Relaxed structures: I-42d CuAlTe2(103) on P63/mmc MoTe2(0001)

2 cells of CuAlTe2(103) on 12 of MoTe2(0001), with [010] along [1-100]; the film is strained by +2.1% and −1.8% in the plane and −0.5% along its normal. The learned potential PET-MAD placed the film on the substrate, for up to three pairs of terminations. DFT then relaxed up to 6 Å on each side of the interface, with the rest of the substrate held and the rest of the film rigid, and the same atoms of each slab alone.

The interface (24 Al, 24 Cu, 48 Mo and 144 Te atoms), relaxed in r2SCAN+rVV10:
240
Lattice="0 6.1415 0 -21.2749 0 0 0 0 60.48" pbc="T T F"
Te -19.507 1.024 6.623
Te -15.961 1.024 6.623
Te -12.415 1.024 6.623
Te -8.87 1.024 6.623
Te -5.324 1.024 6.623
Te -1.778 1.024 6.623
Te -17.734 4.094 6.623
Te -14.188 4.094 6.623
Te -10.642 4.094 6.623
Te -7.097 4.094 6.623
Te -3.551 4.094 6.623
Te -0.005 4.094 6.623
Mo -17.736 2.048 8.412
Mo -14.19 2.048 8.412
Mo -10.644 2.048 8.412
Mo -7.099 2.048 8.412
Mo -3.553 2.048 8.412
Mo -0.007 2.048 8.412
Mo -19.509 5.119 8.412
Mo -15.963 5.119 8.412
Mo -12.417 5.119 8.412
Mo -8.871 5.119 8.412
Mo -5.326 5.119 8.412
Mo -1.78 5.119 8.412
Te -19.508 1.024 10.206
Te -15.962 1.024 10.206
Te -12.416 1.024 10.206
Te -8.87 1.024 10.206
Te -5.325 1.024 10.206
Te -1.779 1.024 10.206
Te -17.735 4.094 10.206
Te -14.189 4.094 10.206
Te -10.643 4.094 10.206
Te -7.098 4.094 10.206
Te -3.552 4.094 10.206
Te -0.006 4.094 10.206
Te -17.729 2.047 13.684
Te -14.183 2.047 13.684
Te -10.637 2.047 13.684
Te -7.092 2.047 13.684
Te -3.546 2.047 13.684
Te 0 2.047 13.684
Te -19.502 5.118 13.684
Te -15.956 5.118 13.684
Te -12.41 5.118 13.684
Te -8.865 5.118 13.684
Te -5.319 5.118 13.684
Te -1.773 5.118 13.684
Mo -19.502 1.024 15.479
Mo -15.956 1.024 15.479
Mo -12.41 1.024 15.479
Mo -8.865 1.024 15.479
Mo -5.319 1.024 15.479
Mo -1.773 1.024 15.479
Mo -17.729 4.094 15.479
Mo -14.183 4.094 15.479
Mo -10.637 4.094 15.479
Mo -7.092 4.094 15.479
Mo -3.546 4.094 15.479
Mo 0 4.094 15.479
Te -17.729 2.047 17.275
Te -14.183 2.047 17.275
Te -10.637 2.047 17.275
Te -7.092 2.047 17.275
Te -3.546 2.047 17.275
Te 0 2.047 17.275
Te -19.502 5.118 17.275
Te -15.956 5.118 17.275
Te -12.41 5.118 17.275
Te -8.865 5.118 17.275
Te -5.319 5.118 17.275
Te -1.773 5.118 17.275
Te -19.502 1.024 20.804
Te -15.956 1.024 20.804
Te -12.41 1.024 20.804
Te -8.865 1.024 20.804
Te -5.319 1.024 20.804
Te -1.773 1.024 20.804
Te -17.729 4.094 20.804
Te -14.183 4.094 20.804
Te -10.637 4.094 20.804
Te -7.092 4.094 20.804
Te -3.546 4.094 20.804
Te 0 4.094 20.804
Mo -17.729 2.047 22.599
Mo -14.183 2.047 22.599
Mo -10.637 2.047 22.599
Mo -7.092 2.047 22.599
Mo -3.546 2.047 22.599
Mo 0 2.047 22.599
Mo -19.502 5.118 22.599
Mo -15.956 5.118 22.599
Mo -12.41 5.118 22.599
Mo -8.865 5.118 22.599
Mo -5.319 5.118 22.599
Mo -1.773 5.118 22.599
Te -19.502 1.024 24.394
Te -15.956 1.024 24.394
Te -12.41 1.024 24.394
Te -8.865 1.024 24.394
Te -5.319 1.024 24.394
Te -1.773 1.024 24.394
Te -17.729 4.094 24.394
Te -14.183 4.094 24.394
Te -10.637 4.094 24.394
Te -7.092 4.094 24.394
Te -3.546 4.094 24.394
Te 0 4.094 24.394
Te -17.718 2.048 27.871
Te -14.173 2.023 27.867
Te -10.63 2.018 27.872
Te -7.092 2.04 27.882
Te -21.265 2.059 27.858
Te -3.551 2.057 27.871
Te -19.495 5.117 27.87
Te -15.961 5.108 27.863
Te -12.404 5.102 27.867
Te -8.851 5.108 27.875
Te -5.315 5.112 27.874
Te -1.771 5.126 27.875
Mo -14.192 4.076 29.645
Mo -10.626 4.067 29.649
Mo -19.496 1.027 29.653
Mo -15.949 1.007 29.66
Mo -12.403 1.005 29.676
Mo -8.861 1.009 29.678
Mo -5.317 1.012 29.666
Mo -1.763 1.051 29.651
Mo -21.267 4.096 29.664
Mo -17.724 4.094 29.67
Mo -7.08 4.089 29.674
Mo -3.547 4.1 29.674
Te -12.408 5.07 31.424
Te -1.763 5.156 31.432
Te -21.257 2.05 31.455
Te -17.72 2.037 31.45
Te -14.187 2.04 31.452
Te -10.631 2.035 31.469
Te -7.081 2.039 31.464
Te -3.548 2.042 31.452
Te -19.501 5.129 31.455
Te -15.947 5.107 31.463
Te -8.868 5.093 31.456
Te -5.313 5.117 31.477
Te -2.046 3.407 34.627
Te -12.739 0.504 34.712
Te -8.38 0.397 35.233
Te -19.017 3.432 35.246
Al -10.704 1.495 35.64
Al -0.09 4.473 35.663
Te -4.291 0.354 36.203
Te -14.924 3.431 36.195
Al -6.527 1.54 36.603
Al -17.164 4.609 36.593
Cu -2.323 1.988 36.712
Cu -12.969 5.078 36.704
Te -0.23 0.486 37.145
Te -10.852 3.619 37.155
Cu -19.484 2.116 37.431
Cu -8.822 5.229 37.43
Te -6.86 3.637 38.048
Te -17.5 0.558 38.05
Al -15.276 1.996 38.36
Al -4.635 5.062 38.367
Te -13.29 0.369 38.843
Te -2.652 3.428 38.836
Al -11.273 2.023 39.214
Al -0.635 5.074 39.228
Te -9.186 0.46 39.598
Te -19.823 3.512 39.593
Cu -7.165 2.004 40.022
Cu -17.807 5.067 40.024
Te -5.128 0.473 40.469
Te -15.765 3.544 40.469
Cu -3.092 1.989 40.882
Cu -13.729 5.06 40.882
Te -1.098 0.427 41.33
Te -11.735 3.498 41.33
Al -20.294 1.984 41.7
Al -9.656 5.055 41.7
Te -18.252 0.397 42.125
Te -7.615 3.468 42.125
Al -16.199 1.98 42.536
Al -5.562 5.051 42.536
Te -14.107 0.445 42.92
Te -3.47 3.515 42.92
Cu -12.099 1.981 43.376
Cu -1.462 5.052 43.376
Te -10.056 0.473 43.777
Te -20.694 3.544 43.777
Cu -8.02 1.989 44.19
Cu -18.657 5.06 44.19
Te -6.026 0.427 44.638
Te -16.664 3.498 44.638
Al -3.947 1.984 45.008
Al -14.585 5.055 45.008
Te -1.906 0.397 45.433
Te -12.543 3.468 45.433
Al -21.127 1.98 45.844
Al -10.49 5.051 45.844
Te -19.035 0.445 46.228
Te -8.398 3.515 46.228
Cu -17.027 1.981 46.684
Cu -6.39 5.052 46.684
Te -14.984 0.473 47.085
Te -4.347 3.544 47.085
Cu -12.948 1.989 47.498
Cu -2.311 5.06 47.498
Te -10.954 0.427 47.946
Te -0.317 3.498 47.946
Al -8.875 1.984 48.316
Al -19.513 5.055 48.316
Te -6.834 0.397 48.741
Te -17.471 3.468 48.741
Al -4.793 2.02 49.182
Al -15.431 5.091 49.182
Te -2.699 0.436 49.507
Te -13.336 3.507 49.507
Cu -0.802 2.078 50.154
Cu -11.44 5.149 50.154
Te -19.926 0.467 50.387
Te -9.288 3.538 50.387
Cu -18.102 2.318 50.967
Cu -7.464 5.389 50.967
Te -15.892 0.558 51.197
Te -5.254 3.629 51.197
Al -9.255 1.286 51.727
Al -13.707 2.027 51.74
Al -19.892 4.357 51.727
Al -3.07 5.098 51.74
Cu -2.848 1.698 51.848
Cu -13.486 4.769 51.848
Te -11.657 0.44 52.312
Te -1.02 3.511 52.312
Cu -5.268 1.508 52.589
Cu -15.905 4.579 52.589
Te -7.477 0.385 53.241
Te -18.114 3.455 53.241
Te -3.459 0.292 53.879
Te -14.097 3.362 53.879

The strained slab of I-42d CuAlTe2(103) alone (24 Al, 24 Cu and 48 Te atoms), relaxed in r2SCAN+rVV10:
96
Lattice="0 6.1415 0 -21.2749 0 0 0 0 33.6" pbc="T T F"
Te -12.594 0.288 7.037
Te -1.958 3.36 7.035
Te -8.4 0.347 7.985
Te -19.039 3.419 7.985
Al -10.798 1.34 8.325
Al -0.163 4.41 8.325
Te -4.25 0.442 8.932
Te -14.888 3.511 8.932
Al -6.536 1.522 9.308
Cu -2.228 2.198 9.267
Al -17.174 4.592 9.307
Cu -12.867 5.265 9.268
Te -0.277 0.45 9.797
Te -10.914 3.52 9.797
Cu -19.52 2.049 10.135
Cu -8.883 5.12 10.135
Te -17.491 0.556 10.739
Te -6.853 3.628 10.739
Al -15.262 1.998 11.033
Al -4.624 5.069 11.033
Te -13.281 0.349 11.497
Te -2.644 3.421 11.497
Al -11.275 2 11.901
Al -0.638 5.072 11.9
Te -9.194 0.426 12.269
Te -19.832 3.496 12.269
Cu -7.168 1.976 12.695
Cu -17.807 5.046 12.695
Te -5.126 0.455 13.145
Te -15.763 3.526 13.145
Cu -3.09 1.971 13.558
Cu -13.727 5.042 13.558
Te -1.096 0.408 14.006
Te -11.733 3.479 14.006
Al -20.292 1.966 14.376
Al -9.654 5.036 14.376
Te -18.25 0.379 14.802
Te -7.613 3.45 14.802
Al -16.197 1.962 15.212
Al -5.56 5.033 15.212
Te -14.105 0.426 15.596
Te -3.468 3.497 15.596
Cu -12.097 1.963 16.052
Cu -1.46 5.034 16.052
Te -10.054 0.455 16.453
Te -20.692 3.526 16.453
Cu -8.018 1.971 16.866
Cu -18.655 5.042 16.866
Te -6.024 0.408 17.314
Te -16.662 3.479 17.314
Al -3.945 1.966 17.684
Al -14.583 5.036 17.684
Te -1.904 0.379 18.11
Te -12.541 3.45 18.11
Al -21.125 1.962 18.52
Al -10.488 5.033 18.52
Te -19.034 0.426 18.904
Te -8.396 3.497 18.904
Cu -17.026 1.963 19.36
Cu -6.388 5.034 19.36
Te -14.982 0.455 19.761
Te -4.345 3.526 19.761
Cu -12.946 1.971 20.174
Cu -2.309 5.042 20.174
Te -10.952 0.408 20.622
Te -0.315 3.479 20.622
Al -8.873 1.966 20.992
Al -19.511 5.036 20.992
Te -6.832 0.379 21.418
Te -17.469 3.45 21.418
Al -4.792 2.002 21.858
Al -15.429 5.073 21.858
Te -2.697 0.418 22.183
Te -13.334 3.489 22.183
Cu -0.8 2.06 22.83
Cu -11.438 5.131 22.83
Te -19.924 0.449 23.064
Te -9.286 3.52 23.064
Cu -18.1 2.3 23.644
Cu -7.462 5.371 23.644
Te -15.889 0.54 23.874
Te -5.252 3.611 23.874
Al -9.253 1.268 24.403
Al -13.705 2.008 24.416
Al -19.89 4.338 24.403
Al -3.068 5.079 24.416
Cu -2.846 1.68 24.524
Cu -13.484 4.751 24.524
Te -11.655 0.422 24.988
Te -1.018 3.492 24.988
Cu -5.266 1.49 25.265
Cu -15.903 4.561 25.265
Te -7.475 0.366 25.918
Te -18.112 3.437 25.918
Te -3.457 0.273 26.555
Te -14.095 3.344 26.555

The interface (24 Al, 24 Cu, 48 Mo and 144 Te atoms), relaxed in r2SCAN+rVV10:
240
Lattice="0 6.1415 0 -21.2749 0 0 0 0 60.48" pbc="T T F"
Te -19.507 1.024 6.673
Te -15.961 1.024 6.673
Te -12.415 1.024 6.673
Te -8.87 1.024 6.673
Te -5.324 1.024 6.673
Te -1.778 1.024 6.673
Te -17.734 4.094 6.673
Te -14.188 4.094 6.673
Te -10.642 4.094 6.673
Te -7.097 4.094 6.673
Te -3.551 4.094 6.673
Te -0.005 4.094 6.673
Mo -17.736 2.048 8.463
Mo -14.19 2.048 8.463
Mo -10.644 2.048 8.463
Mo -7.099 2.048 8.463
Mo -3.553 2.048 8.463
Mo -0.007 2.048 8.463
Mo -19.509 5.119 8.463
Mo -15.963 5.119 8.463
Mo -12.417 5.119 8.463
Mo -8.871 5.119 8.463
Mo -5.326 5.119 8.463
Mo -1.78 5.119 8.463
Te -19.508 1.024 10.257
Te -15.962 1.024 10.257
Te -12.416 1.024 10.257
Te -8.87 1.024 10.257
Te -5.325 1.024 10.257
Te -1.779 1.024 10.257
Te -17.735 4.094 10.257
Te -14.189 4.094 10.257
Te -10.643 4.094 10.257
Te -7.098 4.094 10.257
Te -3.552 4.094 10.257
Te -0.006 4.094 10.257
Te -17.729 2.047 13.735
Te -14.183 2.047 13.735
Te -10.637 2.047 13.735
Te -7.092 2.047 13.735
Te -3.546 2.047 13.735
Te 0 2.047 13.735
Te -19.502 5.118 13.735
Te -15.956 5.118 13.735
Te -12.41 5.118 13.735
Te -8.865 5.118 13.735
Te -5.319 5.118 13.735
Te -1.773 5.118 13.735
Mo -19.502 1.024 15.53
Mo -15.956 1.024 15.53
Mo -12.41 1.024 15.53
Mo -8.865 1.024 15.53
Mo -5.319 1.024 15.53
Mo -1.773 1.024 15.53
Mo -17.729 4.094 15.53
Mo -14.183 4.094 15.53
Mo -10.637 4.094 15.53
Mo -7.092 4.094 15.53
Mo -3.546 4.094 15.53
Mo 0 4.094 15.53
Te -17.729 2.047 17.325
Te -14.183 2.047 17.325
Te -10.637 2.047 17.325
Te -7.092 2.047 17.325
Te -3.546 2.047 17.325
Te 0 2.047 17.325
Te -19.502 5.118 17.325
Te -15.956 5.118 17.325
Te -12.41 5.118 17.325
Te -8.865 5.118 17.325
Te -5.319 5.118 17.325
Te -1.773 5.118 17.325
Te -19.502 1.024 20.854
Te -15.956 1.024 20.854
Te -12.41 1.024 20.854
Te -8.865 1.024 20.854
Te -5.319 1.024 20.854
Te -1.773 1.024 20.854
Te -17.729 4.094 20.854
Te -14.183 4.094 20.854
Te -10.637 4.094 20.854
Te -7.092 4.094 20.854
Te -3.546 4.094 20.854
Te 0 4.094 20.854
Mo -17.729 2.047 22.65
Mo -14.183 2.047 22.65
Mo -10.637 2.047 22.65
Mo -7.092 2.047 22.65
Mo -3.546 2.047 22.65
Mo 0 2.047 22.65
Mo -19.502 5.118 22.65
Mo -15.956 5.118 22.65
Mo -12.41 5.118 22.65
Mo -8.865 5.118 22.65
Mo -5.319 5.118 22.65
Mo -1.773 5.118 22.65
Te -19.502 1.024 24.445
Te -15.956 1.024 24.445
Te -12.41 1.024 24.445
Te -8.865 1.024 24.445
Te -5.319 1.024 24.445
Te -1.773 1.024 24.445
Te -17.729 4.094 24.445
Te -14.183 4.094 24.445
Te -10.637 4.094 24.445
Te -7.092 4.094 24.445
Te -3.546 4.094 24.445
Te 0 4.094 24.445
Te -17.701 2.052 27.926
Te -7.093 2.063 27.918
Te -3.53 2.066 27.891
Te 0.002 2.065 27.885
Te -19.479 5.112 27.934
Te -15.927 5.085 27.949
Te -8.885 5.135 27.936
Te -5.308 5.146 27.876
Te -1.756 5.139 27.892
Te -14.134 2.037 27.98
Te -10.63 2.045 27.977
Te -12.4 5.122 27.994
Mo -19.521 1.049 29.683
Mo -15.937 0.991 29.716
Mo -8.842 1.032 29.745
Mo -5.292 1.036 29.685
Mo -1.756 1.043 29.692
Mo -7.068 4.142 29.682
Mo -3.536 4.124 29.671
Mo -0.011 4.092 29.697
Mo -12.367 1.018 29.801
Mo -17.71 4.089 29.752
Mo -14.171 4.084 29.781
Mo -10.623 4.083 29.764
Te -17.731 1.997 31.47
Te -14.195 2.013 31.544
Te -7.034 2.111 31.46
Te -3.53 2.086 31.469
Te -0.007 2.061 31.507
Te -8.831 5.111 31.513
Te -5.288 5.142 31.488
Te -1.775 5.132 31.482
Te -19.54 5.158 31.483
Te -10.553 2.049 31.61
Te -15.952 5.114 31.56
Te -12.385 5.101 31.577
Cu -9.407 2.014 34.014
Cu -19.602 5.233 34.07
Te -7.452 0.476 34.493
Te -17.89 3.524 34.609
Te -3.381 0.382 34.971
Te -13.895 3.494 35.02
Cu -5.48 1.67 35.511
Cu -15.966 4.755 35.643
Te -20.488 0.439 36.04
Te -9.836 3.502 36.068
Al -1.578 1.509 36.284
Al -12.125 4.674 36.31
Al -18.488 2.136 36.639
Al -7.841 5.205 36.586
Te -16.312 0.666 37.03
Te -5.678 3.714 36.975
Cu -14.31 2.358 37.276
Cu -3.648 5.41 37.257
Te -12.349 0.63 37.818
Te -1.71 3.648 37.779
Cu -10.257 2.115 38.213
Cu -20.917 5.197 38.188
Te -8.283 0.559 38.719
Te -18.943 3.649 38.741
Al -6.181 2.13 39.023
Al -16.818 5.193 39.039
Te -4.135 0.507 39.465
Te -14.774 3.586 39.482
Al -2.102 2.107 39.894
Al -12.739 5.178 39.894
Te -0.01 0.571 40.278
Te -10.647 3.642 40.278
Cu -19.277 2.108 40.734
Cu -8.639 5.179 40.734
Te -17.233 0.6 41.135
Te -6.596 3.671 41.135
Cu -15.197 2.116 41.548
Cu -4.56 5.186 41.548
Te -13.203 0.553 41.996
Te -2.566 3.624 41.996
Al -11.124 2.111 42.366
Al -0.487 5.181 42.366
Te -9.083 0.524 42.791
Te -19.72 3.595 42.791
Al -7.03 2.107 43.202
Al -17.667 5.178 43.202
Te -4.938 0.571 43.586
Te -15.575 3.642 43.586
Cu -2.93 2.108 44.042
Cu -13.567 5.179 44.042
Te -0.887 0.6 44.443
Te -11.524 3.671 44.443
Cu -20.125 2.116 44.856
Cu -9.488 5.186 44.856
Te -18.132 0.553 45.304
Te -7.494 3.624 45.304
Al -16.053 2.111 45.674
Al -5.415 5.181 45.674
Te -14.011 0.524 46.099
Te -3.374 3.595 46.099
Al -11.958 2.107 46.51
Al -1.321 5.178 46.51
Te -9.866 0.571 46.894
Te -20.504 3.642 46.894
Cu -7.858 2.108 47.35
Cu -18.495 5.179 47.35
Te -5.815 0.6 47.751
Te -16.452 3.671 47.751
Cu -3.779 2.116 48.164
Cu -14.416 5.186 48.164
Te -1.757 0.571 48.613
Te -12.395 3.641 48.613
Al -20.95 2.14 48.974
Al -10.313 5.21 48.974
Te -18.939 0.51 49.399
Te -8.302 3.58 49.399
Al -16.952 2.141 49.86
Al -6.314 5.212 49.86
Te -14.729 0.693 50.14
Te -4.092 3.764 50.14
Cu -12.711 2.213 50.757
Cu -2.074 5.284 50.757
Te -10.685 0.588 51.075
Te -0.047 3.659 51.075
Al -4.426 1.68 51.603
Cu -8.735 2.314 51.611
Al -15.064 4.751 51.603
Cu -19.373 5.385 51.611
Te -6.696 0.572 51.961
Te -17.334 3.642 51.961
Al -0.188 1.509 52.576
Al -10.826 4.58 52.576
Te -2.569 0.496 52.923
Te -13.207 3.567 52.923
Te -19.633 0.458 53.826
Te -8.995 3.529 53.826

The strained slab of I-42d CuAlTe2(103) alone (24 Al, 24 Cu and 48 Te atoms), relaxed in r2SCAN+rVV10:
96
Lattice="0 6.1415 0 -21.2749 0 0 0 0 33.6" pbc="T T F"
Te -7.545 0.405 7
Te -18.182 3.477 7
Te -3.509 0.491 7.712
Te -14.146 3.561 7.711
Cu -5.741 1.633 8.283
Cu -16.378 4.705 8.284
Te -20.578 0.574 8.673
Te -9.941 3.645 8.673
Cu -8.401 1.589 9.023
Cu -19.031 4.663 9.025
Al -1.71 1.459 9.145
Al -12.349 4.528 9.146
Al -18.499 2.157 9.171
Al -7.861 5.227 9.171
Te -16.353 0.665 9.698
Te -5.716 3.734 9.698
Cu -14.258 2.369 9.963
Cu -3.621 5.438 9.963
Te -12.339 0.611 10.533
Te -1.701 3.683 10.533
Cu -10.189 2.171 10.816
Cu -20.825 5.242 10.816
Te -8.246 0.566 11.445
Te -18.884 3.637 11.445
Al -6.158 2.153 11.743
Al -16.795 5.224 11.743
Te -4.137 0.508 12.193
Te -14.774 3.579 12.193
Al -2.104 2.104 12.613
Al -12.741 5.175 12.613
Te -0.012 0.569 12.997
Te -10.649 3.639 12.997
Cu -19.279 2.105 13.453
Cu -8.641 5.176 13.453
Te -17.236 0.597 13.854
Te -6.598 3.668 13.854
Cu -15.2 2.113 14.267
Cu -4.562 5.184 14.267
Te -13.206 0.551 14.714
Te -2.568 3.621 14.714
Al -11.127 2.108 15.085
Al -0.489 5.178 15.085
Te -9.085 0.521 15.51
Te -19.723 3.592 15.51
Al -7.032 2.104 15.921
Al -17.669 5.175 15.921
Te -4.94 0.569 16.305
Te -15.578 3.639 16.305
Cu -2.932 2.105 16.761
Cu -13.569 5.176 16.761
Te -0.889 0.597 17.162
Te -11.526 3.668 17.162
Cu -20.128 2.113 17.575
Cu -9.49 5.184 17.575
Te -18.134 0.551 18.022
Te -7.496 3.621 18.022
Al -16.055 2.108 18.393
Al -5.417 5.178 18.393
Te -14.013 0.521 18.818
Te -3.376 3.592 18.818
Al -11.96 2.104 19.229
Al -1.323 5.175 19.229
Te -9.868 0.569 19.613
Te -20.506 3.639 19.613
Cu -7.86 2.105 20.069
Cu -18.498 5.176 20.069
Te -5.817 0.597 20.47
Te -16.455 3.668 20.47
Cu -3.781 2.113 20.883
Cu -14.418 5.184 20.883
Te -1.76 0.568 21.332
Te -12.397 3.638 21.332
Al -20.953 2.137 21.693
Al -10.315 5.207 21.693
Te -18.942 0.507 22.118
Te -8.304 3.578 22.118
Al -16.954 2.138 22.579
Al -6.316 5.209 22.579
Te -14.731 0.69 22.859
Te -4.094 3.761 22.859
Cu -12.713 2.211 23.475
Cu -2.076 5.281 23.475
Te -10.687 0.585 23.794
Te -0.05 3.656 23.794
Al -4.429 1.677 24.322
Cu -8.737 2.311 24.329
Al -15.066 4.748 24.322
Cu -19.375 5.382 24.329
Te -6.698 0.569 24.68
Te -17.336 3.639 24.68
Al -0.191 1.506 25.295
Al -10.828 4.577 25.295
Te -2.571 0.493 25.642
Te -13.209 3.564 25.642
Te -19.635 0.455 26.545
Te -8.998 3.526 26.545
